Relaxed structures from a DFT study of these cases:
- a 2-atom Ir cluster on hydroxylated α-Al2O3(0001), with 15.3 bridging OH per nm²
- a single Ir adatom on hydroxylated α-Al2O3(0001), with 15.3 bridging OH per nm²
- a 3-atom Ir cluster on hydroxylated α-Al2O3(0001), with 15.3 bridging OH per nm²
- a 4-atom Ir cluster on hydroxylated α-Al2O3(0001), with 15.3 bridging OH per nm²
- a 5-atom Ir cluster on hydroxylated α-Al2O3(0001), with 15.3 bridging OH per nm²
- a 6-atom Ir cluster on hydroxylated α-Al2O3(0001), with 15.3 bridging OH per nm²

They can include metastable forms and reference structures, such as a clean host or a free molecule. Learned potentials proposed many of the starting structures, and made any amorphous part.

A slab (Al49H21Ir6O84, net moment 6 μB), relaxed in r2SCAN+rVV10 with the first 35 atoms held:
160
Lattice="12.5758 0 0 -6.2879 10.891 0 0 0 26" pbc="T T F"
Al 0.001 0 2
Al 8.085 1.556 2
Al 3.594 3.112 2
Al -0.897 4.668 2
Al 7.187 6.224 2
Al 2.696 7.78 2
Al -1.796 9.336 2
O 11.002 0.59 2.137
O 1.299 1.069 2.137
O 3.871 1.453 2.137
O 6.511 2.146 2.137
O 9.383 2.625 2.137
O -0.621 3.009 2.137
O 2.019 3.702 2.137
O 4.892 4.181 2.137
O 7.464 4.565 2.137
O -2.472 5.258 2.137
O 0.401 5.737 2.137
O 2.972 6.121 2.137
O 5.612 6.814 2.137
O -4.091 7.293 2.137
O -1.519 7.677 2.137
O 1.121 8.369 2.137
O 3.994 8.848 2.137
O 6.565 9.233 2.137
O -3.37 9.925 2.137
O -0.498 10.404 2.137
O 2.074 10.788 2.137
Al 5.39 1.038 3.002
Al 0.899 2.594 3.002
Al 8.984 4.149 3.002
Al 4.492 5.705 3.002
Al 0.001 7.261 3.002
Al -4.49 8.817 3.002
Al 3.594 10.373 3.002
Al 2.696 0.521 3.284
Al 10.78 2.075 3.282
Al 6.288 3.63 3.283
Al 1.798 5.187 3.285
Al -2.693 6.742 3.282
Al 5.388 8.298 3.281
Al 0.9 9.855 3.283
O 4.271 0.063 4.287
O 6.788 0.56 4.277
O 9.596 0.933 4.276
O -0.215 1.622 4.278
O 2.299 2.115 4.279
O 5.106 2.488 4.279
O 7.869 3.177 4.281
O 10.382 3.672 4.277
O 0.616 4.044 4.279
O 3.379 4.732 4.283
O 5.891 5.226 4.275
O 8.699 5.604 4.279
O -1.116 6.29 4.285
O 1.398 6.782 4.279
O 4.207 7.156 4.279
O 6.973 7.846 4.279
O -3.091 8.341 4.285
O -0.285 8.71 4.28
O 2.478 9.399 4.277
O 4.996 9.893 4.276
O -4.772 10.266 4.284
Al 0 0.003 5.147
Al 7.183 6.223 5.135
Al 8.085 1.554 5.157
Al 3.595 3.111 5.159
Al -0.894 4.664 5.154
Al 2.693 7.777 5.155
Al -1.79 9.335 5.152
Al 5.393 1.043 5.615
Al 0.899 2.595 5.617
Al 8.982 4.14 5.61
Al 4.486 5.702 5.617
Al 0.001 7.259 5.616
Al -4.49 8.823 5.604
Al 3.586 10.377 5.607
O 8.362 0.124 6.46
O 11.188 0.475 6.453
O 1.116 0.957 6.465
O 3.874 1.679 6.467
O 6.697 2.034 6.47
O 9.2 2.517 6.464
O -0.623 3.233 6.463
O 2.207 3.589 6.47
O 4.711 4.076 6.473
O 7.463 4.785 6.457
O -2.292 5.143 6.465
O 0.213 5.629 6.469
O 2.971 6.345 6.469
O 5.801 6.705 6.46
O 8.304 7.199 6.474
O -1.528 7.903 6.476
O 1.304 8.256 6.468
O 3.796 8.744 6.452
O 6.567 9.443 6.472
O -3.197 9.803 6.509
O -0.678 10.297 6.462
Al 2.705 0.539 7.39
Al 10.783 2.073 7.396
Al 6.29 3.619 7.41
Al 1.8 5.183 7.401
Al -2.689 6.723 7.37
Al 5.344 8.302 7.368
Al 0.921 9.858 7.398
Al 12.533 0.007 7.708
Al 8.072 1.578 7.734
Al 3.577 3.141 7.739
Al -0.917 4.681 7.731
Al 7.176 6.199 7.685
Al 2.67 7.793 7.736
Al -1.774 9.372 7.718
H 7.507 8.422 8.428
O 6.939 0.448 8.602
O 9.616 1.098 8.556
O -0.419 1.533 8.609
O 2.445 2.005 8.604
H 0.321 2.163 8.647
O 5.115 2.661 8.58
O 7.664 3.101 8.621
O -2.055 3.56 8.595
O 0.622 4.208 8.566
O 3.167 4.66 8.628
O 6.043 5.128 8.601
O 8.713 5.818 8.574
O -1.308 6.227 8.607
O 1.535 6.668 8.605
H -0.524 6.805 8.617
O 4.223 7.333 8.572
O 6.794 7.778 8.572
O -0.251 8.887 8.566
O 2.284 9.322 8.618
O 5.144 9.767 8.588
O -4.771 10.48 8.621
O -2.211 10.88 8.616
H 4.817 0.616 8.697
H 8.417 3.712 8.677
H 3.91 5.285 8.674
O -2.848 8.247 8.729
H 3.046 9.924 8.659
H -2.298 7.767 9.37
H 1.42 0.098 9.456
H 7.276 0.188 9.463
H 9.821 1.243 9.48
H 2.746 1.749 9.483
H 5.285 2.889 9.494
H -1.756 3.316 9.474
H 0.803 4.391 9.488
H 6.364 4.928 9.487
H 8.771 6.086 9.501
H 1.867 6.416 9.47
H 4.405 7.599 9.483
H -0.102 9.09 9.49
H 5.42 9.543 9.497
Ir -3.807 9.341 10.49
Ir 6.93 7.773 10.733
Ir -4.731 10.713 12.242
Ir 6.02 9.289 12.489
Ir -3.214 8.866 12.781
Ir 7.517 7.459 13.039

A slab (Al49H21Ir6O84), relaxed in r2SCAN+rVV10 with the first 35 atoms held:
160
Lattice="12.5758 0 0 -6.2879 10.891 0 0 0 26" pbc="T T F"
Al 0.001 0 2
Al 8.085 1.556 2
Al 3.594 3.112 2
Al -0.897 4.668 2
Al 7.187 6.224 2
Al 2.696 7.78 2
Al -1.796 9.336 2
O 11.002 0.59 2.137
O 1.299 1.069 2.137
O 3.871 1.453 2.137
O 6.511 2.146 2.137
O 9.383 2.625 2.137
O -0.621 3.009 2.137
O 2.019 3.702 2.137
O 4.892 4.181 2.137
O 7.464 4.565 2.137
O -2.472 5.258 2.137
O 0.401 5.737 2.137
O 2.972 6.121 2.137
O 5.612 6.814 2.137
O -4.091 7.293 2.137
O -1.519 7.677 2.137
O 1.121 8.369 2.137
O 3.994 8.848 2.137
O 6.565 9.233 2.137
O -3.37 9.925 2.137
O -0.498 10.404 2.137
O 2.074 10.788 2.137
Al 5.39 1.038 3.002
Al 0.899 2.594 3.002
Al 8.984 4.149 3.002
Al 4.492 5.705 3.002
Al 0.001 7.261 3.002
Al -4.49 8.817 3.002
Al 3.594 10.373 3.002
Al 2.697 0.519 3.282
Al 10.778 2.073 3.279
Al 6.288 3.631 3.283
Al 1.8 5.187 3.281
Al -2.696 6.745 3.278
Al 5.39 8.297 3.282
Al 0.899 9.854 3.284
O 4.276 0.065 4.282
O 6.788 0.56 4.283
O 9.598 0.933 4.281
O -0.216 1.622 4.28
O 2.296 2.114 4.28
O 5.108 2.487 4.283
O 7.867 3.177 4.28
O 10.381 3.671 4.275
O 0.613 4.043 4.276
O 3.378 4.731 4.28
O 5.891 5.225 4.278
O 8.696 5.599 4.28
O -1.112 6.291 4.274
O 1.401 6.782 4.278
O 4.21 7.154 4.278
O 6.969 7.847 4.279
O -3.091 8.339 4.279
O -0.283 8.712 4.28
O 2.482 9.399 4.282
O 4.992 9.896 4.279
O -4.775 10.269 4.28
Al 0.001 -0.001 5.146
Al -0.899 4.67 5.126
Al 8.083 1.554 5.157
Al 3.598 3.11 5.157
Al 7.178 6.225 5.155
Al 2.703 7.776 5.157
Al -1.794 9.338 5.158
Al 5.388 1.038 5.625
Al 0.905 2.591 5.607
Al 8.968 4.156 5.601
Al 4.492 5.7 5.619
Al 0.009 7.267 5.603
Al -4.495 8.821 5.611
Al 3.591 10.365 5.616
O 8.362 0.117 6.466
O 11.191 0.485 6.469
O 1.105 0.962 6.475
O 3.862 1.673 6.466
O 6.699 2.033 6.489
O 9.186 2.527 6.453
O -0.628 3.219 6.46
O 2.203 3.593 6.46
O 4.708 4.07 6.471
O 7.461 4.781 6.474
O -2.274 5.166 6.451
O 0.224 5.628 6.456
O 2.975 6.343 6.467
O 5.801 6.695 6.469
O 8.293 7.183 6.451
O -1.515 7.893 6.461
O 1.311 8.254 6.464
O 3.815 8.738 6.469
O 6.56 9.453 6.464
O -3.186 9.81 6.468
O -0.684 10.292 6.473
Al -2.712 6.766 7.348
Al 2.701 0.514 7.407
Al 10.744 2.072 7.351
Al 6.283 3.624 7.421
Al 1.819 5.184 7.409
Al 5.399 8.282 7.408
Al 0.902 9.836 7.401
Al 8.061 1.541 7.739
Al 3.564 3.129 7.729
Al -0.861 4.684 7.668
Al 7.182 6.226 7.733
Al 2.684 7.793 7.732
Al -1.82 9.353 7.742
Al 6.275 10.887 7.71
H 9.643 4.105 8.411
O -2.086 3.632 8.546
O 0.624 4.197 8.546
O 8.757 5.741 8.546
O 6.936 0.405 8.611
O 9.624 1.139 8.555
O -0.385 1.582 8.632
O 2.407 2.009 8.579
H 0.385 2.193 8.571
O 5.086 2.647 8.572
O 7.609 3.025 8.644
O 3.17 4.651 8.625
O 6.046 5.11 8.609
O -1.243 6.243 8.614
O 1.529 6.67 8.582
H -0.496 6.882 8.555
O 4.222 7.321 8.577
O 6.775 7.748 8.621
O -2.959 8.207 8.575
O -0.279 8.85 8.567
O 2.275 9.309 8.627
O 5.134 9.792 8.594
O -4.775 10.441 8.574
O -2.23 10.871 8.632
H 4.802 0.604 8.676
H 3.917 5.271 8.662
H 7.525 8.364 8.665
H 3.024 9.926 8.671
H 8.14 3.456 9.321
H 7.289 0.151 9.468
H 9.826 1.351 9.489
H 2.639 1.81 9.489
H 5.26 2.829 9.495
H 0.685 4.326 9.498
H 6.293 4.926 9.517
H 8.972 5.946 9.48
H 1.754 6.426 9.483
H 4.381 7.542 9.494
H -2.734 7.919 9.477
H -0.112 9.054 9.488
H 5.398 9.594 9.496
H -4.588 10.615 9.497
Ir -0.758 1.649 10.784
Ir -1.955 3.688 10.78
Ir -1.542 6.021 10.762
Ir -0.839 1.666 13.113
Ir -1.998 3.699 13.082
Ir -1.635 6.001 13.086

A slab (Al49H21Ir6O84, net moment 2 μB), relaxed in PBEsol with the first 35 atoms held:
160
Lattice="12.5758 0 0 -6.2879 10.891 0 0 0 26" pbc="T T F"
Al 0.001 0 2
Al 8.085 1.556 2
Al 3.594 3.112 2
Al -0.897 4.668 2
Al 7.187 6.224 2
Al 2.696 7.78 2
Al -1.796 9.336 2
O 11.002 0.59 2.137
O 1.299 1.069 2.137
O 3.871 1.453 2.137
O 6.511 2.146 2.137
O 9.383 2.625 2.137
O -0.621 3.009 2.137
O 2.019 3.702 2.137
O 4.892 4.181 2.137
O 7.464 4.565 2.137
O -2.472 5.258 2.137
O 0.401 5.737 2.137
O 2.972 6.121 2.137
O 5.612 6.814 2.137
O -4.091 7.293 2.137
O -1.519 7.677 2.137
O 1.121 8.369 2.137
O 3.994 8.848 2.137
O 6.565 9.233 2.137
O -3.37 9.925 2.137
O -0.498 10.404 2.137
O 2.074 10.788 2.137
Al 5.39 1.038 3.002
Al 0.899 2.594 3.002
Al 8.984 4.149 3.002
Al 4.492 5.705 3.002
Al 0.001 7.261 3.002
Al -4.49 8.817 3.002
Al 3.594 10.373 3.002
Al 2.697 0.519 3.294
Al 10.778 2.072 3.291
Al 6.288 3.63 3.294
Al 1.801 5.188 3.292
Al -2.696 6.746 3.29
Al 5.39 8.298 3.294
Al 0.899 9.854 3.295
O 4.274 0.066 4.291
O 6.786 0.556 4.292
O 9.601 0.934 4.293
O -0.218 1.624 4.291
O 2.293 2.112 4.29
O 5.11 2.486 4.291
O 7.865 3.178 4.29
O 10.379 3.668 4.285
O 0.615 4.043 4.287
O 3.377 4.732 4.29
O 5.889 5.221 4.287
O 8.698 5.599 4.289
O -1.113 6.293 4.282
O 1.401 6.78 4.287
O 4.213 7.154 4.287
O 6.968 7.848 4.288
O -3.093 8.336 4.288
O -0.28 8.712 4.289
O 2.481 9.401 4.291
O 4.991 9.895 4.289
O -4.773 10.27 4.29
Al -0.899 4.67 5.137
Al 0.001 -0.001 5.16
Al 8.081 1.553 5.172
Al 3.597 3.108 5.17
Al 7.177 6.223 5.168
Al 2.705 7.776 5.169
Al -1.794 9.337 5.172
Al 5.385 1.035 5.637
Al 0.902 2.591 5.622
Al 8.969 4.155 5.613
Al 4.492 5.698 5.631
Al 0.011 7.268 5.614
Al -4.496 8.819 5.622
Al 3.591 10.367 5.63
O 8.361 0.117 6.484
O 11.191 0.488 6.494
O 1.101 0.963 6.498
O 3.857 1.672 6.482
O 6.696 2.029 6.506
O 9.18 2.53 6.478
O -0.631 3.22 6.484
O 2.2 3.594 6.482
O 4.707 4.066 6.488
O 7.461 4.776 6.494
O -2.268 5.168 6.462
O 0.231 5.628 6.472
O 2.977 6.345 6.484
O 5.803 6.691 6.487
O 8.292 7.177 6.467
O -1.513 7.894 6.476
O 1.314 8.255 6.481
O 3.819 8.738 6.487
O 6.559 9.454 6.481
O -3.188 9.807 6.487
O -0.686 10.289 6.492
Al 2.699 0.511 7.427
Al 10.736 2.078 7.38
Al 6.28 3.618 7.44
Al 1.825 5.186 7.435
Al -2.709 6.767 7.361
Al 5.405 8.278 7.427
Al 0.901 9.835 7.42
Al -0.85 4.693 7.691
Al 6.27 10.889 7.739
Al 8.054 1.541 7.772
Al 3.559 3.129 7.756
Al 7.186 6.219 7.761
Al 2.687 7.796 7.757
Al -1.825 9.348 7.774
H 9.646 4.224 8.428
O 6.925 0.394 8.644
O 9.625 1.136 8.587
O 2.393 2.006 8.611
H 0.406 2.206 8.624
O 5.083 2.619 8.593
O -2.106 3.662 8.572
O 0.629 4.186 8.582
O 6.036 5.103 8.64
O 8.773 5.703 8.566
O -1.235 6.259 8.643
O 1.523 6.671 8.611
H -0.476 6.912 8.591
O 4.228 7.304 8.602
O 6.785 7.751 8.649
O -2.975 8.194 8.603
O -0.276 8.83 8.592
O 5.129 9.785 8.634
O -4.774 10.424 8.6
H 4.812 0.622 8.691
O -0.385 1.592 8.682
O 7.576 3.01 8.707
O 3.179 4.66 8.655
H 3.941 5.286 8.677
H 7.556 8.367 8.677
O 2.282 9.317 8.658
H 3.046 9.941 8.687
O -2.23 10.876 8.664
H 8.202 3.501 9.268
H 7.326 0.115 9.484
H 9.861 1.36 9.531
H 2.679 1.782 9.511
H 5.289 2.821 9.516
H 0.649 4.364 9.54
H 6.333 4.883 9.536
H 9.059 5.925 9.507
H 1.786 6.403 9.507
H 4.39 7.552 9.523
H -2.729 7.84 9.497
H -0.106 9.066 9.516
H 5.464 9.542 9.512
H -4.579 10.631 9.525
Ir -0.83 1.676 10.803
Ir -1.978 3.72 10.761
Ir -1.608 6.035 10.771
Ir 11.541 1.688 13.133
Ir 10.427 3.713 13.051
Ir -1.812 5.99 13.105

A slab (Al49H21Ir6O84, net moment 2 μB), relaxed in rev-vdW-DF2 with the first 35 atoms held:
160
Lattice="12.5758 0 0 -6.2879 10.891 0 0 0 26" pbc="T T F"
Al 0.001 0 2
Al 8.085 1.556 2
Al 3.594 3.112 2
Al -0.897 4.668 2
Al 7.187 6.224 2
Al 2.696 7.78 2
Al -1.796 9.336 2
O 11.002 0.59 2.137
O 1.299 1.069 2.137
O 3.871 1.453 2.137
O 6.511 2.146 2.137
O 9.383 2.625 2.137
O -0.621 3.009 2.137
O 2.019 3.702 2.137
O 4.892 4.181 2.137
O 7.464 4.565 2.137
O -2.472 5.258 2.137
O 0.401 5.737 2.137
O 2.972 6.121 2.137
O 5.612 6.814 2.137
O -4.091 7.293 2.137
O -1.519 7.677 2.137
O 1.121 8.369 2.137
O 3.994 8.848 2.137
O 6.565 9.233 2.137
O -3.37 9.925 2.137
O -0.498 10.404 2.137
O 2.074 10.788 2.137
Al 5.39 1.038 3.002
Al 0.899 2.594 3.002
Al 8.984 4.149 3.002
Al 4.492 5.705 3.002
Al 0.001 7.261 3.002
Al -4.49 8.817 3.002
Al 3.594 10.373 3.002
Al 2.697 0.519 3.302
Al 10.778 2.072 3.299
Al 6.288 3.63 3.302
Al 1.801 5.188 3.3
Al -2.696 6.745 3.298
Al 5.39 8.297 3.301
Al 0.899 9.854 3.304
O 4.274 0.066 4.301
O 6.789 0.557 4.302
O 9.6 0.935 4.302
O -0.218 1.623 4.3
O 2.296 2.112 4.299
O 5.11 2.488 4.302
O 7.865 3.178 4.3
O 10.381 3.668 4.295
O 0.615 4.044 4.296
O 3.376 4.732 4.3
O 5.891 5.222 4.297
O 8.698 5.601 4.299
O -1.114 6.292 4.292
O 1.402 6.78 4.297
O 4.212 7.156 4.298
O 6.967 7.847 4.298
O -3.091 8.337 4.298
O -0.281 8.713 4.299
O 2.48 9.4 4.301
O 4.992 9.894 4.299
O -4.773 10.271 4.299
Al 0.001 -0.001 5.174
Al 8.083 1.554 5.185
Al 3.598 3.109 5.184
Al -0.899 4.67 5.153
Al 7.178 6.224 5.182
Al 2.704 7.776 5.184
Al -1.794 9.338 5.186
Al 0.904 2.591 5.637
Al 8.969 4.156 5.63
Al 4.492 5.7 5.647
Al 0.01 7.268 5.631
Al -4.495 8.82 5.639
Al 3.591 10.366 5.645
Al 5.387 1.037 5.654
O 8.36 0.116 6.505
O 11.19 0.487 6.511
O 1.106 0.963 6.515
O 3.86 1.672 6.505
O 6.697 2.034 6.529
O 9.186 2.529 6.496
O -0.629 3.218 6.501
O 2.201 3.596 6.5
O 4.709 4.069 6.51
O 7.46 4.778 6.515
O -2.273 5.167 6.487
O 0.229 5.629 6.494
O 2.975 6.342 6.506
O 5.801 6.695 6.508
O 8.295 7.18 6.488
O -1.514 7.893 6.499
O 1.311 8.257 6.502
O 3.819 8.738 6.508
O 6.559 9.452 6.502
O -3.187 9.811 6.507
O -0.683 10.292 6.512
Al 10.743 2.075 7.404
Al -2.708 6.765 7.393
Al 0.902 9.836 7.448
Al 2.701 0.513 7.454
Al 6.281 3.623 7.469
Al 1.822 5.186 7.458
Al 5.402 8.28 7.455
Al -0.856 4.689 7.719
Al 8.058 1.542 7.794
Al 3.56 3.13 7.782
Al 7.185 6.224 7.786
Al 2.685 7.796 7.785
Al -1.822 9.352 7.797
Al 6.273 10.888 7.763
H 9.641 4.157 8.478
O 9.625 1.13 8.614
O 2.394 2.01 8.64
H 0.4 2.203 8.648
O 5.084 2.63 8.63
O -2.091 3.644 8.611
O 0.628 4.187 8.607
O 8.764 5.718 8.602
O 1.519 6.673 8.64
H -0.48 6.893 8.626
O 4.225 7.307 8.635
O -2.974 8.204 8.631
O -0.277 8.837 8.625
O -4.773 10.425 8.631
O 6.924 0.404 8.672
H 4.815 0.616 8.738
O -0.384 1.586 8.702
O 7.599 3.022 8.717
O 3.177 4.658 8.687
O 6.035 5.111 8.67
H 3.933 5.284 8.722
O -1.241 6.25 8.678
O 6.783 7.752 8.682
H 7.546 8.372 8.723
O 2.282 9.316 8.689
O 5.126 9.791 8.659
H 3.042 9.94 8.73
O -2.226 10.876 8.695
H 8.16 3.483 9.363
H 7.293 0.144 9.532
H 9.007 5.942 9.542
H 1.757 6.427 9.549
H -2.743 7.896 9.538
H 9.837 1.349 9.557
H 2.646 1.804 9.554
H 5.262 2.829 9.559
H 0.676 4.351 9.566
H 6.297 4.921 9.583
H 4.382 7.543 9.561
H -0.111 9.058 9.553
H 5.422 9.572 9.558
H -4.586 10.619 9.561
Ir -0.781 1.635 10.871
Ir -1.942 3.697 10.851
Ir -1.569 6.032 10.851
Ir -0.933 1.652 13.222
Ir -2.064 3.692 13.161
Ir -1.718 5.99 13.203
